Relaxed structures from a DFT study of BN(C(CH3)(NCH3))(CH3) adsorbed on Ir(111)

They can include metastable forms and reference structures, such as a clean host or a free molecule. Learned potentials proposed many of the starting structures, and made any amorphous part.

A slab (BC4H9Ir96N2), relaxed in rev-vdW-DF2 with the first 64 atoms held:
112
Lattice="10.9144 0 0 -5.4572 9.4522 0 0 0 30" pbc="T T F"
Ir 1.364 0.788 6
Ir 4.093 0.788 6
Ir 6.822 0.788 6
Ir 9.55 0.788 6
Ir 0 3.151 6
Ir 2.729 3.151 6
Ir 5.457 3.151 6
Ir 8.186 3.151 6
Ir -1.364 5.514 6
Ir 1.364 5.514 6
Ir 4.093 5.514 6
Ir 6.822 5.514 6
Ir -2.729 7.877 6
Ir 0 7.877 6
Ir 2.729 7.877 6
Ir 5.457 7.877 6
Ir 0 0 8.228
Ir 2.729 0 8.228
Ir 5.457 0 8.228
Ir 8.186 0 8.228
Ir -1.364 2.363 8.228
Ir 1.364 2.363 8.228
Ir 4.093 2.363 8.228
Ir 6.822 2.363 8.228
Ir -2.729 4.726 8.228
Ir 0 4.726 8.228
Ir 2.729 4.726 8.228
Ir 5.457 4.726 8.228
Ir -4.093 7.089 8.228
Ir -1.364 7.089 8.228
Ir 1.364 7.089 8.228
Ir 4.093 7.089 8.228
Ir 0 1.575 10.456
Ir 2.729 1.575 10.456
Ir 5.457 1.575 10.456
Ir 8.186 1.575 10.456
Ir -1.364 3.938 10.456
Ir 1.364 3.938 10.456
Ir 4.093 3.938 10.456
Ir 6.822 3.938 10.456
Ir -2.729 6.301 10.456
Ir 0 6.301 10.456
Ir 2.729 6.301 10.456
Ir 5.457 6.301 10.456
Ir -4.093 8.665 10.456
Ir -1.364 8.665 10.456
Ir 1.364 8.665 10.456
Ir 4.093 8.665 10.456
Ir 1.364 0.788 12.684
Ir 4.093 0.788 12.684
Ir 6.822 0.788 12.684
Ir 9.55 0.788 12.684
Ir 0 3.151 12.684
Ir 2.729 3.151 12.684
Ir 5.457 3.151 12.684
Ir 8.186 3.151 12.684
Ir -1.364 5.514 12.684
Ir 1.364 5.514 12.684
Ir 4.093 5.514 12.684
Ir 6.822 5.514 12.684
Ir -2.729 7.877 12.684
Ir 0 7.877 12.684
Ir 2.729 7.877 12.684
Ir 5.457 7.877 12.684
Ir -1.362 2.365 14.895
Ir 1.367 2.361 14.9
Ir 4.098 2.354 14.89
Ir 6.824 2.359 14.897
Ir -2.711 4.733 14.899
Ir -0.001 4.733 14.894
Ir 2.732 4.726 14.891
Ir 5.466 4.727 14.891
Ir -4.083 7.105 14.884
Ir -1.36 7.104 14.934
Ir 1.36 7.101 14.883
Ir 4.095 7.087 14.902
Ir -2.709 9.434 14.934
Ir -0.016 9.429 14.943
Ir 2.725 9.448 14.9
Ir -5.452 9.45 14.901
Ir 0.008 1.568 17.083
Ir 2.728 1.592 17.064
Ir 5.483 1.591 17.062
Ir 8.2 1.567 17.081
Ir -1.351 3.9 17.078
Ir 1.386 3.928 17.082
Ir 4.109 3.942 17.07
Ir 6.831 3.931 17.085
Ir 0.102 6.239 17.12
Ir -2.794 6.253 17.114
Ir 2.749 6.296 17.086
Ir 5.466 6.292 17.08
Ir -4.125 8.668 17.084
Ir 1.416 8.663 17.086
Ir 4.104 8.659 17.085
Ir -1.355 8.723 17.424
B -1.339 6.836 18.459
H 3.188 1.589 19.529
H 4.965 1.599 19.543
N -1.37 9.137 19.488
C 4.076 1.067 19.935
N -1.349 6.904 19.915
H -1.323 4.837 20.062
C -1.367 8.166 20.39
C -1.343 5.7 20.741
H 4.066 1.157 21.029
H -2.251 5.631 21.359
H -0.449 5.656 21.38
C -1.381 8.414 21.871
H -2.272 8.988 22.163
H -0.494 8.983 22.182
H -1.39 7.469 22.422

A slab (BC4H9Ir96N2), relaxed in rev-vdW-DF2 with the first 64 atoms held:
112
Lattice="10.9144 0 0 -5.4572 9.4522 0 0 0 30" pbc="T T F"
Ir 1.364 0.788 6
Ir 4.093 0.788 6
Ir 6.822 0.788 6
Ir 9.55 0.788 6
Ir 0 3.151 6
Ir 2.729 3.151 6
Ir 5.457 3.151 6
Ir 8.186 3.151 6
Ir -1.364 5.514 6
Ir 1.364 5.514 6
Ir 4.093 5.514 6
Ir 6.822 5.514 6
Ir -2.729 7.877 6
Ir 0 7.877 6
Ir 2.729 7.877 6
Ir 5.457 7.877 6
Ir 0 0 8.228
Ir 2.729 0 8.228
Ir 5.457 0 8.228
Ir 8.186 0 8.228
Ir -1.364 2.363 8.228
Ir 1.364 2.363 8.228
Ir 4.093 2.363 8.228
Ir 6.822 2.363 8.228
Ir -2.729 4.726 8.228
Ir 0 4.726 8.228
Ir 2.729 4.726 8.228
Ir 5.457 4.726 8.228
Ir -4.093 7.089 8.228
Ir -1.364 7.089 8.228
Ir 1.364 7.089 8.228
Ir 4.093 7.089 8.228
Ir 0 1.575 10.456
Ir 2.729 1.575 10.456
Ir 5.457 1.575 10.456
Ir 8.186 1.575 10.456
Ir -1.364 3.938 10.456
Ir 1.364 3.938 10.456
Ir 4.093 3.938 10.456
Ir 6.822 3.938 10.456
Ir -2.729 6.301 10.456
Ir 0 6.301 10.456
Ir 2.729 6.301 10.456
Ir 5.457 6.301 10.456
Ir -4.093 8.665 10.456
Ir -1.364 8.665 10.456
Ir 1.364 8.665 10.456
Ir 4.093 8.665 10.456
Ir 1.364 0.788 12.684
Ir 4.093 0.788 12.684
Ir 6.822 0.788 12.684
Ir 9.55 0.788 12.684
Ir 0 3.151 12.684
Ir 2.729 3.151 12.684
Ir 5.457 3.151 12.684
Ir 8.186 3.151 12.684
Ir -1.364 5.514 12.684
Ir 1.364 5.514 12.684
Ir 4.093 5.514 12.684
Ir 6.822 5.514 12.684
Ir -2.729 7.877 12.684
Ir 0 7.877 12.684
Ir 2.729 7.877 12.684
Ir 5.457 7.877 12.684
Ir 0.005 0.005 14.897
Ir 2.731 0.006 14.903
Ir 6.825 2.35 14.899
Ir -1.361 2.361 14.901
Ir 1.37 2.385 14.939
Ir 4.097 2.361 14.903
Ir -2.721 4.723 14.895
Ir 0.025 4.718 14.928
Ir 2.717 4.713 14.918
Ir 5.46 4.721 14.895
Ir -4.089 7.087 14.897
Ir -1.364 7.1 14.878
Ir 1.366 7.082 14.899
Ir 4.099 7.098 14.875
Ir 0.008 9.436 14.905
Ir 2.727 9.43 14.913
Ir 5.484 1.548 17.091
Ir 8.188 1.549 17.088
Ir -0.003 1.563 17.075
Ir 2.759 1.561 17.082
Ir -1.379 3.917 17.082
Ir 4.134 3.914 17.082
Ir 6.836 3.92 17.077
Ir -2.726 6.291 17.078
Ir -0.088 6.268 17.094
Ir 2.853 6.251 17.079
Ir 5.485 6.296 17.08
Ir -4.083 8.66 17.082
Ir -1.387 8.673 17.077
Ir 4.135 8.667 17.083
Ir 1.377 8.651 17.19
Ir 1.373 3.969 17.284
B 1.386 6.872 18.416
H 0.56 2.163 19.409
N 1.369 4.097 19.387
N 1.492 6.439 19.81
H 2.215 2.253 20.043
C 1.242 2.776 20.02
C 1.536 5.132 20.207
H 1.345 8.463 20.264
C 1.596 7.532 20.79
H 0.816 2.833 21.029
H 2.622 7.631 21.179
H 0.89 7.396 21.62
C 1.824 4.89 21.67
H 2.414 3.978 21.803
H 2.396 5.72 22.093
H 0.897 4.786 22.257

A slab (BC4H9Ir96N2), relaxed in rev-vdW-DF2 with the first 64 atoms held:
112
Lattice="10.9144 0 0 -5.4572 9.4522 0 0 0 30" pbc="T T F"
Ir 1.364 0.788 6
Ir 4.093 0.788 6
Ir 6.822 0.788 6
Ir 9.55 0.788 6
Ir 0 3.151 6
Ir 2.729 3.151 6
Ir 5.457 3.151 6
Ir 8.186 3.151 6
Ir -1.364 5.514 6
Ir 1.364 5.514 6
Ir 4.093 5.514 6
Ir 6.822 5.514 6
Ir -2.729 7.877 6
Ir 0 7.877 6
Ir 2.729 7.877 6
Ir 5.457 7.877 6
Ir 0 0 8.228
Ir 2.729 0 8.228
Ir 5.457 0 8.228
Ir 8.186 0 8.228
Ir -1.364 2.363 8.228
Ir 1.364 2.363 8.228
Ir 4.093 2.363 8.228
Ir 6.822 2.363 8.228
Ir -2.729 4.726 8.228
Ir 0 4.726 8.228
Ir 2.729 4.726 8.228
Ir 5.457 4.726 8.228
Ir -4.093 7.089 8.228
Ir -1.364 7.089 8.228
Ir 1.364 7.089 8.228
Ir 4.093 7.089 8.228
Ir 0 1.575 10.456
Ir 2.729 1.575 10.456
Ir 5.457 1.575 10.456
Ir 8.186 1.575 10.456
Ir -1.364 3.938 10.456
Ir 1.364 3.938 10.456
Ir 4.093 3.938 10.456
Ir 6.822 3.938 10.456
Ir -2.729 6.301 10.456
Ir 0 6.301 10.456
Ir 2.729 6.301 10.456
Ir 5.457 6.301 10.456
Ir -4.093 8.665 10.456
Ir -1.364 8.665 10.456
Ir 1.364 8.665 10.456
Ir 4.093 8.665 10.456
Ir 1.364 0.788 12.684
Ir 4.093 0.788 12.684
Ir 6.822 0.788 12.684
Ir 9.55 0.788 12.684
Ir 0 3.151 12.684
Ir 2.729 3.151 12.684
Ir 5.457 3.151 12.684
Ir 8.186 3.151 12.684
Ir -1.364 5.514 12.684
Ir 1.364 5.514 12.684
Ir 4.093 5.514 12.684
Ir 6.822 5.514 12.684
Ir -2.729 7.877 12.684
Ir 0 7.877 12.684
Ir 2.729 7.877 12.684
Ir 5.457 7.877 12.684
Ir -1.36 2.375 14.918
Ir 1.359 2.366 14.898
Ir 4.096 2.359 14.892
Ir 6.835 2.366 14.898
Ir -2.704 4.723 14.941
Ir 2.725 4.724 14.899
Ir 5.469 4.725 14.901
Ir -1.36 7.071 14.908
Ir 1.375 7.089 14.868
Ir 4.096 7.08 14.895
Ir 6.811 7.095 14.866
Ir -2.722 9.443 14.901
Ir 0.003 9.44 14.9
Ir 2.735 9.45 14.9
Ir -5.457 9.45 14.899
Ir -0.017 4.716 14.95
Ir 0.035 1.545 17.066
Ir 2.746 1.565 17.084
Ir 5.47 1.563 17.08
Ir 8.179 1.555 17.063
Ir 1.419 3.906 17.091
Ir 4.108 3.926 17.078
Ir 6.8 3.909 17.088
Ir -2.766 6.313 17.137
Ir 0.055 6.308 17.132
Ir 2.734 6.295 17.075
Ir 5.473 6.293 17.076
Ir -4.08 8.643 17.073
Ir 1.375 8.641 17.08
Ir 4.101 8.646 17.075
Ir -1.354 8.688 17.088
Ir -1.339 3.877 17.488
B -1.365 5.762 18.535
H -0.427 1.536 19.542
N -1.324 3.442 19.53
H 8.711 1.528 19.571
C 9.603 2.053 19.963
N -1.353 5.671 19.986
H -1.381 7.736 20.156
C -1.332 4.403 20.446
C -1.363 6.866 20.825
H 9.624 1.952 21.055
H -0.458 6.927 21.447
H -2.259 6.902 21.463
C -1.321 4.138 21.924
H 8.72 3.542 22.223
H -0.417 3.585 22.216
H -1.343 5.075 22.485
